Relaxed point defects in CuSc3O6 (R-3)

Each is one defect in a periodic cell, named by the atoms that it adds and removes. Nearby atoms may have rearranged, and its site needn't be the most stable one. Unless it was free, the lattice is the bulk crystal's, which may come from another functional.

One O vacancy (Cu8O47Sc24, net moment 2 μB), relaxed in r2SCAN:
79
Lattice="0 0 -10.1881 -8.7689 5.0627 -3.396 0 10.1254 3.396" pbc="T T T"
O -7.787 6.226 -12.465
Cu -4.408 2.553 -11.849
Sc -6.626 4.733 -11.493
O -8.127 8.068 -10.701
O -7.034 4.876 -9.499
O -5.397 11.264 -9.491
O -3.812 6.176 -8.957
O -3.418 8.843 -8.994
O -8.201 13.757 -8.95
O -5.822 7.836 -8.883
Sc -7.406 11.836 -8.885
Sc -3.014 4.246 -8.844
Sc -7.85 8.16 -8.76
Cu -8.741 5.063 -8.475
Cu -0.01 5.069 -8.479
Sc -0.767 2.059 -8.389
Sc -5.735 5.885 -8.132
Sc -2.238 7.276 -8.132
Sc -5.123 9.659 -8.09
O -4.928 3.941 -8.038
O -7.217 9.944 -8.013
O -2.783 2.307 -7.937
O -1.748 5.261 -7.486
O -7.773 6.496 -7.537
O -3.648 11.079 -7.454
O -6.117 12.846 -7.485
Cu -4.39 2.537 -6.77
Cu -8.766 10.118 -6.802
O -5.438 6.199 -6.119
O -2.658 7.41 -6.09
O -5.078 9.204 -6.081
O -8.19 8.703 -5.574
O -1.508 10.314 -5.554
O -7.821 11.293 -5.571
O -3.491 3.773 -5.534
Sc -2.156 5.396 -5.504
Sc -7.417 6.762 -5.491
Sc -6.522 12.973 -5.457
Sc -3.587 10.622 -5.437
Cu -4.389 7.595 -5.092
O -0.952 3.75 -4.722
Sc -5.217 4.58 -4.709
O -7.284 4.841 -4.7
Sc -1.36 8.413 -4.702
Sc -6.618 9.78 -4.677
Sc -2.388 2.287 -4.582
O -0.577 6.454 -4.644
O -5.313 11.441 -4.606
O -3.702 6.006 -4.092
O -6.121 7.766 -4.084
O -3.36 9 -4.07
O -7.951 13.439 -4.07
O -2.709 2.379 -2.66
O -5.099 4.135 -2.698
O -1.026 8.779 -2.709
O -7.057 9.868 -2.655
O -1.522 5.274 -2.194
Sc -3.601 5.585 -2.081
Sc -6.533 7.889 -2.052
Sc -3.018 9.312 -2.074
O -3.821 11.251 -2.142
O -5.894 12.86 -2.124
Sc -8.01 13.115 -2.107
Sc -1.367 3.397 -1.336
Sc -0.773 7.119 -1.326
O -2.885 7.403 -1.291
Sc -5.772 10.952 -1.311
O -0.589 1.442 -1.231
O -5.328 6.385 -1.215
O -4.97 9.014 -1.226
O -1.694 10.473 -0.765
O -3.357 3.961 -0.674
O -7.743 11.513 -0.68
Cu -4.367 7.606 -0.004
Cu -8.763 15.15 -0.038
O -1.011 3.672 0.643
O -0.835 6.811 0.631
Sc -2.132 10.464 1.303
O -0.958 8.943 2.147
